Relaxed point defects in CdInPS (R3m)

Each is one defect in a periodic cell, named by the atoms that it adds and removes. Nearby atoms may have rearranged, and its site needn't be the most stable one. Unless it was free, the lattice is the bulk crystal's, which may come from another functional.

One S vacancy (Cd12In12P12S11, charge +2), relaxed in r2SCAN:
47
Lattice="-8.3271 2.4038 -6.8214 -2.0818 -8.4134 -6.8214 -10.4089 1.2019 6.8214" pbc="T T T"
P -10.403 -6.008 -11.058
In -10.444 -3.587 -10.339
S -4.182 -7.189 -7.791
S -14.567 -3.573 -7.829
S -10.392 -3.618 -7.805
S -6.219 -3.589 -7.816
S -8.317 -0.024 -7.791
Cd -12.484 -4.78 -6.891
Cd -8.285 -4.782 -6.894
Cd -10.435 -1.24 -6.871
Cd -4.181 -4.792 -6.827
Cd -6.241 -1.221 -6.827
Cd -16.214 -5.054 -6.67
Cd -8.783 2.143 -6.648
P -16.658 -4.805 -4.251
P -12.535 -4.785 -4.321
P -8.304 -4.796 -4.33
P -4.181 -4.802 -4.307
P -18.737 -1.207 -4.252
P -14.559 -1.196 -4.319
P -10.405 -1.174 -4.331
P -6.246 -1.221 -4.307
P -12.462 2.393 -4.328
In -10.417 -6.02 -3.992
In -6.241 -6.041 -3.551
In -8.352 -2.385 -3.554
In -14.573 -6.048 -3.489
In -16.619 -2.382 -3.521
In -12.462 -2.372 -3.547
In -4.174 -2.412 -3.503
In -14.528 1.207 -3.547
In -6.243 1.16 -3.517
In -10.411 1.198 -3.445
S -12.512 -2.415 -1.008
S -8.299 -2.418 -1.011
S -4.154 -2.398 -0.98
S -14.593 1.192 -1.008
S -6.247 1.223 -0.983
S -10.423 1.194 -0.925
Cd -8.301 -0.009 -0.075
Cd -6.22 -3.589 -0.02
Cd -12.525 -0.018 -0.043
Cd -4.211 -0.004 -0.046
Cd -10.405 -3.107 0.147
P -8.328 -0.056 2.496
P -12.509 -0.009 2.499
In -10.444 -1.184 3.332

One S vacancy (Cd12In12P12S11, charge -2), loosely relaxed in r2SCAN:
47
Lattice="-8.3271 2.4038 -6.8214 -2.0818 -8.4134 -6.8214 -10.4089 1.2019 6.8214" pbc="T T T"
P -10.407 -5.978 -11.185
In -10.37 -3.603 -10.291
S -4.292 -7.152 -7.868
S -6.334 -3.599 -7.837
S -14.441 -3.674 -7.747
S -10.385 -3.522 -7.746
S -8.295 0.304 -7.747
Cd -16.881 -4.696 -7.29
Cd -10.327 -1.057 -6.856
Cd -8.376 -4.861 -6.797
Cd -12.362 -4.84 -6.652
P -16.67 -4.786 -4.578
P -4.129 -4.807 -4.332
P -14.55 -1.278 -4.346
P -18.754 -1.155 -4.33
P -10.399 -1.209 -4.306
P -6.266 -1.21 -4.322
P -12.492 2.395 -4.301
P -8.325 -4.861 -4.249
P -12.245 -4.977 -4.088
In -14.56 -5.935 -3.603
In -16.695 -2.428 -3.592
In -6.222 1.233 -3.594
In -6.194 -5.999 -3.48
In -12.469 -2.503 -3.522
In -8.329 -2.451 -3.471
In -4.154 -2.39 -3.544
In -14.585 1.128 -3.54
In -10.381 1.207 -3.532
In -10.056 -6.251 -2.814
S -4.188 -2.406 -0.987
S -12.552 -2.338 -0.991
S -14.581 1.134 -0.998
S -10.384 1.232 -0.973
S -6.296 1.169 -1.028
S -8.505 -2.581 -0.931
Cd -12.25 -6.55 -0.119
Cd -10.823 -4.121 -0.081
Cd -6.313 -3.651 -0.074
Cd -14.629 -3.56 -0.073
Cd -16.739 0.045 -0.071
Cd -8.382 -0.129 -0.048
Cd -12.477 0.021 -0.028
Cd -4.201 0.009 -0.03
P -12.476 0.023 2.514
P -8.295 0.017 2.501
In -10.367 -1.168 3.346

One S vacancy (Cd12In12P12S11, charge -1, atomic moments summing to 0.5 μB), relaxed in r2SCAN:
47
Lattice="-8.3271 2.4038 -6.8214 -2.0818 -8.4134 -6.8214 -10.4089 1.2019 6.8214" pbc="T T T"
P -10.378 -5.969 -11.221
In -10.392 -3.601 -10.306
S -4.182 -7.176 -7.859
S -6.335 -3.619 -7.803
S -10.401 -3.549 -7.763
S -8.292 0.236 -7.783
S -14.526 -3.663 -7.744
Cd -16.902 -4.693 -7.173
Cd -10.337 -1.092 -6.861
Cd -8.398 -4.864 -6.765
Cd -12.407 -4.845 -6.717
P -16.676 -4.79 -4.515
P -4.154 -4.811 -4.321
P -14.565 -1.253 -4.32
P -18.749 -1.191 -4.346
P -10.394 -1.208 -4.313
P -6.268 -1.213 -4.316
P -12.487 2.402 -4.316
P -8.363 -4.863 -4.203
P -12.307 -4.928 -4.149
In -14.565 -5.962 -3.602
In -10.374 1.215 -3.573
In -6.227 1.22 -3.568
In -6.222 -6.007 -3.475
In -12.476 -2.467 -3.524
In -16.686 -2.431 -3.55
In -8.33 -2.439 -3.461
In -4.159 -2.395 -3.539
In -14.579 1.158 -3.533
In -10.24 -6.149 -2.899
S -12.517 -2.392 -0.984
S -4.177 -2.407 -0.985
S -14.591 1.178 -0.992
S -10.373 1.226 -1.006
S -6.266 1.179 -1.009
S -8.47 -2.534 -0.912
Cd -12.2 -6.733 -0.16
Cd -10.656 -4.026 -0.098
Cd -14.621 -3.576 -0.059
Cd -6.289 -3.634 -0.05
Cd -16.721 0.027 -0.061
Cd -12.475 0.015 -0.058
Cd -8.359 -0.071 -0.023
Cd -4.152 0.012 -0.043
P -12.484 0.01 2.488
P -8.303 0.043 2.537
In -10.38 -1.18 3.303

One P vacancy (Cd12In12P11S12, charge -3), relaxed in r2SCAN:
47
Lattice="-8.3271 2.4038 -6.8214 -2.0818 -8.4134 -6.8214 -10.4089 1.2019 6.8214" pbc="T T T"
Cd -10.159 -5.86 -13.221
In -10.673 -4.15 -10.775
S -10.424 -3.579 -7.919
S -6.279 -3.621 -7.866
S -4.076 -7.231 -7.757
S -14.56 -3.6 -7.826
S -8.302 0.093 -7.755
Cd -8.415 -4.855 -6.957
Cd -4.223 -4.815 -6.861
Cd -6.282 -1.241 -6.865
Cd -16.632 -4.796 -6.82
Cd -12.421 -4.733 -6.829
Cd -10.349 -1.236 -6.826
P -8.37 -4.833 -4.393
P -16.829 -4.886 -4.288
P -4.193 -4.773 -4.329
P -12.54 -4.737 -4.278
P -18.892 -1.312 -4.288
P -14.589 -1.214 -4.314
P -6.231 -1.243 -4.333
P -10.353 -1.004 -4.262
P -12.292 2.354 -4.263
In -6.847 1.244 -3.942
In -10.456 -6.037 -3.574
In -6.263 -6.017 -3.598
In -16.733 -2.448 -3.604
In -8.342 -2.417 -3.599
In -14.666 -5.961 -3.466
In -4.173 -2.408 -3.487
In -12.417 -2.307 -3.522
In -14.449 1.214 -3.523
In -9.851 1.525 -3.285
S -10.314 -5.956 -1.059
S -6.231 1.178 -1.096
S -12.497 -2.382 -0.97
S -8.318 -2.394 -1.006
S -14.554 1.188 -0.97
S -4.139 -2.388 -0.939
S -10.411 1.201 -0.742
Cd -10.39 -3.595 -0.001
Cd -6.238 -3.599 -0.048
Cd -8.229 0.022 -0.005
Cd -4.163 0.07 -0.006
Cd -12.515 -0.016 0.066
P -8.288 -0.078 2.547
P -12.474 0.01 2.6
In -10.414 -1.307 3.356

One P vacancy (Cd12In12P11S12, charge +1), relaxed in r2SCAN:
47
Lattice="-8.3271 2.4038 -6.8214 -2.0818 -8.4134 -6.8214 -10.4089 1.2019 6.8214" pbc="T T T"
In -10.483 -3.786 -10.276
S -4.242 -7.17 -7.806
S -14.595 -3.612 -7.798
S -10.431 -3.631 -7.762
S -6.233 -3.598 -7.771
S -8.332 -0.085 -7.806
Cd -16.661 -4.819 -6.869
Cd -12.537 -4.808 -6.798
Cd -8.325 -4.789 -6.83
Cd -10.465 -1.211 -6.816
P -16.768 -4.758 -4.322
P -8.358 -4.826 -4.302
P -4.155 -4.837 -4.298
P -12.535 -4.735 -4.266
P -18.791 -1.356 -4.308
P -14.555 -1.193 -4.323
P -6.271 -1.207 -4.3
P -10.34 -1.023 -4.29
P -12.339 2.395 -4.294
In -14.658 -5.974 -3.556
In -10.461 -6.041 -3.586
In -6.266 -6.016 -3.529
In -16.625 -2.373 -3.478
In -8.367 -2.419 -3.526
In -4.142 -2.401 -3.508
In -12.427 -2.298 -3.499
In -14.464 1.202 -3.503
In -10.022 1.47 -3.509
In -6.293 1.179 -3.427
S -10.418 -6.015 -1.003
S -12.471 -2.369 -0.966
S -8.352 -2.418 -0.975
S -4.185 -2.41 -0.98
S -14.537 1.202 -0.97
S -10.357 1.242 -0.969
S -6.286 1.208 -0.926
Cd -14.54 -3.56 -0.006
Cd -10.426 -3.608 -0.032
Cd -6.279 -3.62 -0.047
Cd -16.602 0.008 -0.012
Cd -12.442 0.031 -0.035
Cd -8.368 -0.036 0.02
Cd -4.202 -0.039 0.003
P -12.466 0.013 2.514
P -8.299 -0.079 2.553
In -10.431 -1.316 3.264
Cd -10.467 1.17 6.132

One P vacancy (Cd12In12P11S12, charge -1), relaxed in r2SCAN:
47
Lattice="-8.3271 2.4038 -6.8214 -2.0818 -8.4134 -6.8214 -10.4089 1.2019 6.8214" pbc="T T T"
In -10.718 -3.944 -10.351
S -4.213 -7.152 -7.791
S -14.593 -3.609 -7.796
S -10.415 -3.557 -7.768
S -6.268 -3.622 -7.837
S -8.299 -0.077 -7.797
Cd -8.368 -4.832 -6.866
Cd -16.64 -4.839 -6.81
Cd -12.476 -4.752 -6.798
Cd -10.435 -1.198 -6.733
P -16.9 -4.875 -4.285
P -8.385 -4.841 -4.32
P -12.552 -4.716 -4.255
P -4.217 -4.745 -4.298
P -18.917 -1.396 -4.283
P -6.22 -1.281 -4.301
P -14.593 -1.216 -4.316
P -10.325 -0.95 -4.214
P -12.242 2.356 -4.222
In -10.478 -6.053 -3.595
In -6.273 -6.022 -3.558
In -14.71 -5.941 -3.557
In -16.717 -2.447 -3.565
In -8.355 -2.42 -3.558
In -6.698 1.113 -3.557
In -4.119 -2.376 -3.514
In -12.41 -2.27 -3.522
In -14.422 1.202 -3.525
In -9.705 1.625 -3.49
S -10.388 -6.002 -1.005
S -8.344 -2.42 -0.975
S -4.141 -2.388 -0.961
S -12.476 -2.348 -0.97
S -14.519 1.185 -0.974
S -6.216 1.178 -0.963
S -10.277 1.284 -0.96
Cd -10.43 -3.585 0.011
Cd -6.244 -3.602 -0.049
Cd -14.579 -3.513 0.004
Cd -16.579 -0.055 0.001
Cd -8.275 -0.01 0.017
Cd -12.385 0.063 -0.038
Cd -4.187 -0.015 0.079
P -12.425 0.036 2.522
P -8.284 -0.102 2.562
In -10.422 -1.366 3.259
Cd -10.439 1.181 6.133

One P vacancy (Cd12In12P11S12, charge -2, atomic moments summing to 0.5 μB), relaxed in r2SCAN:
47
Lattice="-8.3271 2.4038 -6.8214 -2.0818 -8.4134 -6.8214 -10.4089 1.2019 6.8214" pbc="T T T"
Cd -10.239 -5.929 -13.27
In -10.692 -4.045 -10.606
S -10.427 -3.593 -7.896
S -6.282 -3.629 -7.852
S -14.565 -3.6 -7.823
S -4.067 -7.234 -7.727
S -8.297 0.082 -7.744
Cd -8.408 -4.855 -6.918
Cd -16.623 -4.804 -6.817
Cd -12.445 -4.752 -6.824
Cd -10.361 -1.224 -6.838
P -8.401 -4.847 -4.355
P -16.816 -4.887 -4.284
P -4.215 -4.751 -4.33
P -12.537 -4.734 -4.274
P -18.895 -1.328 -4.284
P -6.221 -1.274 -4.335
P -14.591 -1.214 -4.319
P -10.341 -1.01 -4.28
P -12.313 2.376 -4.293
In -6.752 1.19 -3.831
In -6.273 -6.004 -3.585
In -16.729 -2.452 -3.585
In -8.337 -2.425 -3.586
In -10.484 -6.055 -3.527
In -14.65 -5.97 -3.459
In -4.142 -2.39 -3.505
In -12.422 -2.298 -3.522
In -14.454 1.205 -3.525
In -9.888 1.528 -3.46
S -6.256 1.188 -1.102
S -10.371 -5.99 -0.982
S -12.484 -2.369 -0.974
S -8.323 -2.4 -1.001
S -4.135 -2.384 -0.956
S -14.54 1.192 -0.976
S -10.354 1.238 -0.897
Cd -6.233 -3.595 -0.052
Cd -14.613 -3.592 -0.039
Cd -10.395 -3.585 0.004
Cd -16.662 -0.041 -0.044
Cd -12.453 0.024 0.006
Cd -8.257 0.016 -0.009
Cd -4.173 0.06 -0.03
P -8.292 -0.081 2.543
P -12.447 0.025 2.555
In -10.418 -1.307 3.349

One Cd vacancy (Cd11In12P12S12, charge -2), relaxed in r2SCAN:
47
Lattice="-8.3271 2.4038 -6.8214 -2.0818 -8.4134 -6.8214 -10.4089 1.2019 6.8214" pbc="T T T"
P -10.412 -6.011 -11.361
In -10.397 -3.709 -10.375
S -4.079 -7.268 -7.76
S -14.559 -3.612 -7.794
S -10.411 -3.604 -7.804
S -6.231 -3.598 -7.791
S -8.334 0.1 -7.763
Cd -4.166 -4.909 -6.878
Cd -16.721 -4.767 -6.87
Cd -8.327 -4.808 -6.864
Cd -10.332 -1.163 -6.885
Cd -6.335 -1.154 -6.879
Cd -12.479 -4.816 -6.825
P -16.65 -4.822 -4.311
P -12.493 -4.823 -4.284
P -8.326 -4.809 -4.314
P -4.142 -4.808 -4.317
P -18.742 -1.197 -4.312
P -14.574 -1.206 -4.305
P -10.409 -1.192 -4.316
P -6.235 -1.186 -4.318
P -12.479 2.398 -4.315
In -10.319 1.251 -3.553
In -6.329 1.261 -3.555
In -6.227 -6.006 -3.53
In -16.67 -2.418 -3.519
In -12.479 -2.41 -3.509
In -8.316 -2.393 -3.529
In -4.158 -2.401 -3.519
In -14.568 1.211 -3.51
In -14.589 -6.01 -3.41
In -10.398 -6.007 -3.422
S -10.455 -6.042 -0.952
S -12.487 -2.405 -0.967
S -8.328 -2.392 -0.973
S -4.161 -2.402 -0.969
S -14.569 1.202 -0.968
S -10.409 1.202 -0.98
S -6.246 1.199 -0.983
Cd -4.092 0.05 -0.062
Cd -10.409 -3.692 -0.048
Cd -6.244 -3.604 -0.034
Cd -12.498 -0.006 -0.012
Cd -8.329 0.012 -0.006
P -12.476 0.006 2.527
P -8.339 0 2.535
In -10.416 -1.222 3.408

One In vacancy (Cd12In11P12S12, charge -3), loosely relaxed in r2SCAN:
47
Lattice="-8.3271 2.4038 -6.8214 -2.0818 -8.4134 -6.8214 -10.4089 1.2019 6.8214" pbc="T T T"
P -10.413 -6.017 -11.128
In -10.396 -3.601 -10.325
S -4.149 -7.231 -7.818
S -14.544 -3.623 -7.796
S -10.402 -3.616 -7.796
S -6.249 -3.61 -7.802
S -8.334 0.015 -7.821
Cd -16.734 -4.751 -6.874
Cd -10.397 -1.207 -6.851
Cd -12.506 -4.829 -6.705
Cd -8.316 -4.805 -6.691
P -16.614 -4.826 -4.31
P -4.174 -4.828 -4.316
P -18.73 -1.168 -4.31
P -14.544 -1.192 -4.29
P -10.409 -1.234 -4.308
P -6.264 -1.204 -4.316
P -12.517 2.415 -4.308
P -12.172 -5.055 -4.214
P -8.57 -4.953 -4.198
In -14.43 -5.966 -3.598
In -6.358 -5.943 -3.564
In -12.484 -2.604 -3.608
In -8.322 -2.542 -3.568
In -14.737 1.298 -3.608
In -16.643 -2.403 -3.549
In -4.162 -2.406 -3.548
In -10.443 1.179 -3.528
In -6.229 1.207 -3.503
S -10.394 -6.007 -1.039
S -12.478 -2.425 -1.007
S -8.327 -2.379 -0.979
S -4.172 -2.41 -0.992
S -14.58 1.215 -1.007
S -10.416 1.193 -0.997
S -6.25 1.208 -0.974
Cd -10.4 -3.713 -0.052
Cd -14.555 -3.622 -0.051
Cd -12.51 -0.016 -0.069
Cd -12.381 -7.154 -0.049
Cd -6.289 -3.633 -0.015
Cd -16.657 0.02 -0.05
Cd -4.16 0.012 -0.029
Cd -8.352 -0.015 0.116
P -12.493 -0.008 2.487
P -8.375 0.388 2.605
In -10.293 -1.112 3.22

One In vacancy (Cd12In11P12S12, charge -2, atomic moments summing to 0.5 μB), relaxed in r2SCAN:
47
Lattice="-8.3271 2.4038 -6.8214 -2.0818 -8.4134 -6.8214 -10.4089 1.2019 6.8214" pbc="T T T"
P -10.409 -6.014 -11.139
In -10.412 -3.595 -10.343
S -4.126 -7.231 -7.815
S -14.563 -3.637 -7.78
S -10.444 -3.602 -7.806
S -6.275 -3.628 -7.801
S -8.321 0.035 -7.815
Cd -8.38 -4.842 -6.863
Cd -10.382 -1.192 -6.858
Cd -16.758 -4.771 -6.849
Cd -12.516 -4.833 -6.693
P -16.597 -4.856 -4.292
P -8.375 -4.839 -4.319
P -4.208 -4.82 -4.319
P -14.572 -1.206 -4.287
P -10.465 -1.219 -4.312
P -6.274 -1.241 -4.32
P -18.744 -1.136 -4.292
P -12.529 2.361 -4.312
P -12.155 -4.999 -4.21
In -14.398 -5.961 -3.579
In -12.53 -2.588 -3.593
In -16.677 -2.423 -3.557
In -14.746 1.254 -3.593
In -6.305 -6.059 -3.494
In -8.398 -2.435 -3.495
In -4.154 -2.403 -3.529
In -10.424 1.19 -3.514
In -6.235 1.186 -3.522
S -10.357 -5.985 -1.071
S -12.488 -2.421 -1
S -8.345 -2.388 -0.96
S -4.173 -2.412 -0.98
S -14.58 1.205 -1.001
S -10.404 1.199 -0.985
S -6.257 1.165 -0.985
Cd -12.343 -7.132 -0.065
Cd -14.566 -3.622 -0.06
Cd -16.66 0.008 -0.061
Cd -12.504 -0.014 -0.066
Cd -10.426 -3.722 -0.027
Cd -6.286 -3.634 -0.012
Cd -4.138 0.014 -0.037
Cd -8.356 -0.016 0.128
P -12.474 0.004 2.497
P -8.32 0.379 2.612
In -10.274 -1.082 3.243

One interstitial S atom (Cd12In12P12S13, charge -2), relaxed in r2SCAN:
49
Lattice="-8.3271 2.4038 -6.8214 -2.0818 -8.4134 -6.8214 -10.4089 1.2019 6.8214" pbc="T T T"
P -10.405 -6.018 -11.262
In -10.43 -3.639 -10.355
S -4.218 -7.112 -7.868
S -14.716 -3.722 -7.811
S -10.485 -3.67 -7.805
S -6.307 -3.638 -7.752
Cd -16.885 -4.975 -6.975
Cd -12.592 -4.832 -6.874
Cd -8.395 -4.832 -6.846
Cd -4.222 -4.8 -6.78
Cd -15.077 -1.413 -6.731
Cd -10.92 -1.337 -6.74
P -16.687 -4.811 -4.409
P -12.494 2.413 -4.395
P -12.5 -4.815 -4.342
P -8.332 -4.818 -4.317
P -10.433 -1.243 -4.279
P -4.156 -4.749 -4.233
P -6.09 -1.3 -4.19
P -14.665 -1.246 -4.24
P -18.773 -1.144 -4.225
In -14.6 -6.047 -3.617
In -14.603 1.217 -3.56
In -10.405 1.213 -3.641
In -6.256 1.159 -3.622
In -10.414 -6.029 -3.515
In -6.236 -6.013 -3.521
In -16.74 -2.448 -3.465
In -12.545 -2.435 -3.505
In -8.282 -2.412 -3.538
In -3.874 -2.377 -3.221
S -1.838 -2.068 -1.54
S -17.396 1.706 -1.193
S -14.268 1.1 -1.067
S -6.154 1.241 -1.076
S -10.222 1.262 -1.125
S -10.449 -5.842 -0.996
S -12.569 -2.432 -0.984
S -8.531 -2.342 -1.01
S -4.803 -2.545 -0.763
Cd -0.131 -0.145 -0.178
Cd -12.206 -0.001 -0.218
Cd -4.125 -0.14 -0.133
Cd -8.183 0.047 -0.105
Cd -10.519 -3.551 0.06
Cd -16.374 -0.101 0.118
P -12.401 0.037 2.249
P -8.319 0.019 2.393
In -10.421 -1.132 3.488

One interstitial S atom (Cd12In12P12S13, charge -1, atomic moments summing to 0.7 μB), loosely relaxed in r2SCAN:
49
Lattice="-8.3271 2.4038 -6.8214 -2.0818 -8.4134 -6.8214 -10.4089 1.2019 6.8214" pbc="T T T"
P -10.419 -6.032 -11.224
In -10.426 -3.644 -10.356
S -4.211 -7.125 -7.844
S -14.654 -3.667 -7.81
S -10.48 -3.725 -7.813
S -6.296 -3.654 -7.78
Cd -16.786 -4.856 -6.919
Cd -12.584 -4.867 -6.864
Cd -8.377 -4.846 -6.847
Cd -4.214 -4.797 -6.792
Cd -10.779 -1.43 -6.71
P -16.681 -4.797 -4.372
P -12.506 2.414 -4.367
P -12.515 -4.812 -4.332
P -8.335 -4.828 -4.319
P -4.157 -4.773 -4.251
P -18.77 -1.181 -4.281
P -14.633 -1.218 -4.267
P -10.433 -1.255 -4.247
P -6.147 -1.281 -4.207
In -14.606 -6.02 -3.572
In -14.619 1.229 -3.573
In -10.424 1.199 -3.619
In -6.255 1.173 -3.608
In -10.428 -6.024 -3.536
In -6.241 -6.011 -3.521
In -16.712 -2.419 -3.491
In -12.544 -2.432 -3.492
In -8.297 -2.431 -3.523
In -3.966 -2.395 -3.308
S -1.61 -2.132 -1.427
S -17.621 1.57 -1.203
S -14.433 1.192 -1.053
S -10.334 1.213 -1.089
S -6.188 1.227 -1.067
S -10.436 -5.895 -1.013
S -12.565 -2.415 -0.971
S -8.465 -2.373 -0.996
S -4.582 -2.48 -0.835
Cd -12.389 0.027 -0.178
Cd -4.148 -0.056 -0.091
Cd -8.245 0.045 -0.14
Cd -6.579 -3.737 0.043
Cd -10.497 -3.571 0.004
Cd -16.423 -0.15 0.118
P -12.478 0.048 2.318
P -8.33 0.03 2.366
In -10.423 -1.158 3.294
Cd -10.491 1.157 6.697

One interstitial P atom (Cd12In12P13S12, charge +1), loosely relaxed in r2SCAN:
49
Lattice="-8.3271 2.4038 -6.8214 -2.0818 -8.4134 -6.8214 -10.4089 1.2019 6.8214" pbc="T T T"
P -10.345 -6.083 -11.121
In -10.36 -3.689 -10.255
S -6.174 -3.719 -7.892
S -4.111 -7.261 -7.803
S -14.6 -3.633 -7.829
S -10.392 -3.671 -7.731
S -8.243 -0.021 -7.749
Cd -8.255 -4.87 -6.983
Cd -16.647 -4.868 -6.872
Cd -10.315 -1.259 -6.883
Cd -4.139 -4.88 -6.839
Cd -12.536 -4.782 -6.82
P -5.981 -1.436 -4.488
P -14.688 -1.209 -4.458
P -8.114 -4.726 -4.421
P -12.487 2.34 -4.386
P -16.644 -4.952 -4.337
P -4.07 -4.903 -4.314
P -12.464 -4.758 -4.291
P -10.632 -1.122 -4.332
P -18.745 -1.187 -4.146
In -16.684 -2.521 -3.61
In -3.834 -2.489 -3.558
In -6.232 0.999 -3.557
In -6.159 -6.138 -3.536
In -14.506 -6.023 -3.507
In -12.692 -2.375 -3.527
In -14.539 1.149 -3.548
In -10.408 1.283 -3.521
In -10.317 -5.792 -3.421
P -6.914 -3.118 -3.407
In -8.99 -2.028 -2.816
S -4.076 -2.462 -1.021
S -12.543 -2.387 -0.998
S -6.222 1.106 -1.015
S -14.512 1.159 -1.017
S -10.395 1.253 -0.99
S -10.371 -5.944 -0.907
S -8.592 -2.261 -0.422
Cd -6.3 -3.566 -0.239
Cd -16.574 -0.127 -0.207
Cd -4.114 -0.065 -0.099
Cd -12.442 -0.003 -0.041
Cd -18.693 3.589 -0.019
Cd -10.668 -3.658 0.194
Cd -8.342 0.235 0.155
P -12.269 0.012 2.485
P -8.186 0.184 2.651
In -10.219 -1.148 3.353

One interstitial P atom (Cd12In12P13S12, charge +3), loosely relaxed in r2SCAN:
49
Lattice="-8.3271 2.4038 -6.8214 -2.0818 -8.4134 -6.8214 -10.4089 1.2019 6.8214" pbc="T T T"
P -10.365 -5.986 -11.097
In -10.411 -3.583 -10.2
S -6.275 -3.623 -7.915
S -14.574 -3.734 -7.752
S -4.098 -7.179 -7.741
S -10.408 -3.59 -7.709
S -8.266 0.038 -7.741
Cd -8.276 -4.779 -6.888
Cd -10.358 -1.157 -6.917
Cd -16.663 -4.938 -6.819
Cd -12.466 -4.837 -6.779
P -14.708 -1.286 -4.481
P -10.636 -1.077 -4.394
P -12.494 2.139 -4.397
P -16.634 -4.936 -4.292
P -12.363 -4.75 -4.262
P -8.084 -4.671 -4.298
P -4.41 -4.677 -4.302
P -6.248 -1.49 -4.302
P -18.83 -1.128 -4.291
In -16.781 -2.484 -3.629
In -12.652 -2.368 -3.512
In -14.615 1.033 -3.511
In -6.292 -6.472 -3.384
In -14.454 -5.92 -3.441
P -6.257 -3.615 -3.422
In -8.747 -2.217 -3.382
In -3.769 -2.181 -3.449
In -10.332 1.245 -3.444
In -6.226 1.184 -3.379
In -10.357 -5.987 -3.344
S -12.571 -2.38 -0.989
S -4.114 -2.376 -1.007
S -14.591 1.119 -0.987
S -10.375 1.222 -0.959
S -10.332 -5.966 -0.868
S -8.44 -2.339 -0.928
S -6.231 1.194 -0.889
Cd -6.288 -3.628 -0.245
Cd -14.662 -3.559 -0.067
Cd -16.659 -0.101 -0.066
Cd -12.472 0.01 -0.111
Cd -4.098 0.022 -0.096
Cd -12.437 -7.181 0
Cd -10.528 -3.551 0.003
Cd -8.341 0.04 0.046
P -12.235 0.141 2.425
P -8.207 0.071 2.56
In -10.266 -1.152 3.381

One interstitial P atom (Cd12In12P13S12, charge -1), loosely relaxed in r2SCAN:
49
Lattice="-8.3271 2.4038 -6.8214 -2.0818 -8.4134 -6.8214 -10.4089 1.2019 6.8214" pbc="T T T"
P -10.339 -5.932 -11.143
In -10.368 -3.531 -10.297
S -13.049 -1.477 -7.855
S -4.118 -7.173 -7.844
S -10.228 -3.562 -7.771
S -14.833 -3.864 -7.724
S -6.219 -3.648 -7.714
Cd -12.485 -4.503 -6.89
Cd -16.889 -4.952 -6.767
Cd -8.281 -4.854 -6.766
Cd -10.048 -1.122 -6.85
Cd -15.116 -1.395 -6.591
P -16.643 -4.772 -4.253
P -12.43 -4.704 -4.348
P -4.089 -4.729 -4.339
P -6.151 -1.182 -4.258
P -18.693 -1.136 -4.279
P -10.301 -1.128 -4.313
P -12.439 2.529 -4.292
P -8.26 -4.753 -4.239
P -14.604 -1.143 -4.161
In -14.499 -5.939 -3.563
In -12.423 -2.307 -3.587
In -3.929 -2.267 -3.621
In -10.355 1.293 -3.568
In -10.372 -5.92 -3.505
In -8.251 -2.356 -3.459
In -6.223 1.221 -3.474
In -14.507 1.305 -3.508
In -6.158 -5.883 -3.376
In -16.664 -2.379 -3.404
P -3.509 -2.165 -1.168
S -10.433 -5.924 -0.969
S -12.477 -2.299 -1.03
S -14.521 1.151 -0.977
S -18.405 1.297 -1.013
S -10.282 1.427 -1.041
S -8.461 -2.295 -0.931
S -6.213 1.207 -0.947
Cd -12.3 0.14 -0.193
Cd -12.492 -7.164 -0.033
Cd -14.483 -3.611 -0.042
Cd -10.507 -3.545 0.006
Cd -16.529 -0.069 0.037
Cd -4.153 -0.043 -0.005
Cd -8.34 0.116 -0.019
P -12.294 0.131 2.32
P -8.25 0.097 2.509
In -10.319 -1.118 3.291

One interstitial P atom (Cd12In12P13S12, charge -3), loosely relaxed in r2SCAN:
49
Lattice="-8.3271 2.4038 -6.8214 -2.0818 -8.4134 -6.8214 -10.4089 1.2019 6.8214" pbc="T T T"
P -10.374 -5.992 -11.253
In -10.436 -3.62 -10.334
S -14.667 -3.784 -7.805
S -10.388 -3.532 -7.78
S -4.032 -6.669 -7.661
S -6.276 -3.623 -7.687
S -7.811 -0.159 -7.671
Cd -10.377 -0.962 -7
Cd -12.468 -4.757 -6.851
Cd -16.749 -4.928 -6.777
Cd -8.367 -4.833 -6.829
Cd -15.021 -1.466 -6.739
P -10.404 -1.224 -4.421
P -12.509 2.416 -4.418
P -12.543 -4.897 -4.321
P -8.326 -4.812 -4.287
P -16.627 -4.872 -4.236
P -14.693 -1.277 -4.23
P -18.781 -1.15 -4.24
P -4.156 -4.674 -4.131
P -6.132 -1.263 -4.134
In -10.388 1.213 -3.708
In -12.517 -2.461 -3.642
In -14.634 1.199 -3.643
In -10.412 -6.015 -3.52
In -6.217 -6.019 -3.527
In -8.322 -2.382 -3.528
In -6.267 1.185 -3.511
In -14.576 -6.288 -3.394
In -16.753 -2.461 -3.388
In -3.98 -2.293 -3.151
P -2.151 -1.225 -1.721
S -10.153 1.345 -1.189
S -12.429 -2.313 -1.126
S -14.472 1.208 -1.125
S -10.409 -6.014 -0.973
S -8.524 -2.404 -0.985
S -6.17 1.18 -0.957
S -4.681 -2.709 -0.628
Cd -12.235 0.151 -0.462
Cd -3.935 -0.086 -0.172
Cd -10.561 -3.632 0.04
Cd -8.268 -0.013 -0.031
Cd -14.46 -3.235 0.18
Cd -16.295 -0.084 0.175
P -12.532 -0.025 1.952
P -8.427 -0.005 2.5
In -10.653 -1.068 3.416
Cd -10.525 1.138 6.626
